Relaxed crystal structures

MoZn2 (Fd-3m), relaxed in r2SCAN:
{"group": "Fd-3m", "origin": 2, "cell": {"a": 6.902}, "sites": [["Mo", "8a", 0.125, 0.125, 0.125], ["Zn", "16d", 0.5, 0.5, 0.5]]}

IrZn2 (Cmcm), relaxed in r2SCAN:
{"group": "Cmcm", "cell": {"a": 2.989, "b": 13.181, "c": 4.164}, "sites": [["Ir", "4c", 0, 0.105, 0.25], ["Zn", "4c", 0, 0.4376, 0.25], ["Zn", "4c", 0, 0.7687, 0.25]]}

NbZn2 (Fd-3m), relaxed in r2SCAN:
{"group": "Fd-3m", "origin": 2, "cell": {"a": 7.075}, "sites": [["Nb", "8a", 0.125, 0.125, 0.125], ["Zn", "16d", 0.5, 0.5, 0.5]]}

MoZn2 (Cmcm), relaxed in r2SCAN:
{"group": "Cmcm", "cell": {"a": 3.324, "b": 12.696, "c": 4.138}, "sites": [["Mo", "4c", 0, 0.0605, 0.25], ["Zn", "4c", 0, 0.3925, 0.25], ["Zn", "4c", 0, 0.736, 0.25]]}

TiZn2 (Fd-3m), relaxed in r2SCAN:
{"group": "Fd-3m", "origin": 2, "cell": {"a": 7.087}, "sites": [["Ti", "8a", 0.125, 0.125, 0.125], ["Zn", "16d", 0.5, 0.5, 0.5]]}
